Relaxed structures from a DFT study of these cases:
- H2 adsorbed on methylated amorphous SiO2 (a model of SiOCH), with 2.8 Si-CH3 and 1.4 OH per nm², carrying the product of O-H* + MoO2Br2 → O-MoO2Br* + HBr
- the reaction MoO2Br* + H2 → MoHO2* + HBr on methylated amorphous SiO2 (a model of SiOCH), with 2.8 Si-CH3 and 1.4 OH per nm², carrying the product of O-H* + MoO2Br2 → O-MoO2Br* + HBr
- the reaction MoO2Br* + H2 → MoHOBr(OH)* on methylated amorphous SiO2 (a model of SiOCH), with 2.8 Si-CH3 and 1.4 OH per nm², carrying the product of O-H* + MoO2Br2 → O-MoO2Br* + HBr

They can include metastable forms and reference structures, such as a clean host or a free molecule. Learned potentials proposed many of the starting structures, and made any amorphous part.

A slab (BrC4H21MoO58Si29), relaxed in r2SCAN+rVV10 with the first 34 atoms held:
114
Lattice="12.0481 0 0 -0.1842 12.0409 0 0 0 27.5" pbc="T T F"
H 6.495 8.504 6
H 1.397 2.37 6.221
H 5.891 4.253 6.189
H 11.44 11.547 6.236
O 0.269 11.59 6.618
O 0.771 2.226 6.933
O 8.161 3.645 7.092
H 10.634 4.226 7.212
Si 6.606 3.958 7.436
Si 6.571 8.685 7.449
Si 0.771 0.764 7.654
O 7.192 10.182 7.744
H 2.94 4.14 7.884
Si 9.444 3.98 8.027
O 5.941 2.668 8.148
O 7.549 7.546 8.092
O 5.076 8.57 8.086
O 2.237 0.405 8.21
O 6.488 5.182 8.481
O 9.145 0.083 8.704
O 11.695 0.874 8.784
O 9.067 5.368 8.81
O 3.884 10.753 8.875
O 9.703 2.679 8.951
Si 7.654 6.183 8.968
Si 7.948 10.878 9
Si 3.326 0.06 9.346
Si 10.2 1.178 9.301
Si 4.285 9.267 9.312
O 8.806 9.659 9.647
O 2.968 8.441 9.835
O 6.863 11.426 10.101
O 5.329 9.28 10.562
O 2.308 11.819 10.685
Si 3.017 4.299 9.33
O 3.012 5.893 9.47
O 4.472 1.164 9.661
Si 5.365 2.514 9.669
O 4.386 3.747 9.99
O 1.805 3.594 10.148
O 7.308 6.461 10.517
Si 2.848 7.024 10.582
O 6.534 2.62 10.81
O 10.328 1.093 10.904
Si 9.204 9.478 11.211
O 1.405 6.792 11.29
O 11.729 3.272 11.536
O 10.684 10.022 11.476
O 4.134 7.033 11.584
Si 1.302 3.318 11.665
O 9.019 7.966 11.719
Si 7.095 11.466 11.715
Si 10.466 2.349 11.913
O 9.035 3.163 11.858
Si 4.967 8.403 11.919
Si 7.58 2.41 12.033
Si 7.673 7.091 11.954
Si 2.006 0.292 12.134
O 7.942 0.845 12.068
O 8.18 10.352 12.095
O 1.96 1.926 12.213
O 0.316 11.825 12.337
O 6.408 7.966 12.516
O 1.695 4.575 12.639
O 5.866 11.269 12.743
Si 1.16 6.121 12.755
Si 11.434 10.599 12.784
O 3.977 9.251 12.869
O 8 5.966 13.042
O 0.254 9.348 13.311
O 2.739 11.617 13.26
O 10.749 1.836 13.408
O 11.703 6.111 13.364
O 7.079 2.755 13.538
O 1.932 7.176 13.737
H 9.21 3.895 13.753
O 10.384 11.25 13.86
Si 3.351 10.28 13.961
Si 1.131 8.474 14.362
Si 5.965 11.24 14.41
Si 10.311 0.703 14.464
O 9.145 4.274 14.639
Si 8.499 5.779 14.584
H 7.052 9.109 14.708
H 8.278 10.368 14.72
O 6.231 0.723 14.93
O 8.784 1.021 14.873
Si 7.372 1.866 14.909
Si 11.308 6.46 14.947
O 2.262 9.499 14.882
O 4.53 10.714 14.949
O 9.718 6.801 14.959
C 7.272 10.122 15.048
O 0.074 7.825 15.397
H 6.224 5.498 15.452
C 7.106 6.071 15.743
H 6.839 7.129 15.725
O 11.257 0.875 15.779
H 11.386 4.147 15.785
H 0.867 5.008 16.057
C 11.826 5.101 16.071
H 7.248 10.13 16.14
C 7.216 2.778 16.494
H 6.303 3.373 16.528
H 8.069 3.424 16.686
H 7.366 5.818 16.771
H 11.532 5.321 17.1
H 7.135 2.023 17.281
Br 10.59 10.253 17.339
Mo 11.118 0.619 17.644
O 10.312 2.264 18.061
H 9.409 2.397 18.36
O 0.49 0.652 18.512
H 9.865 0.168 18.683
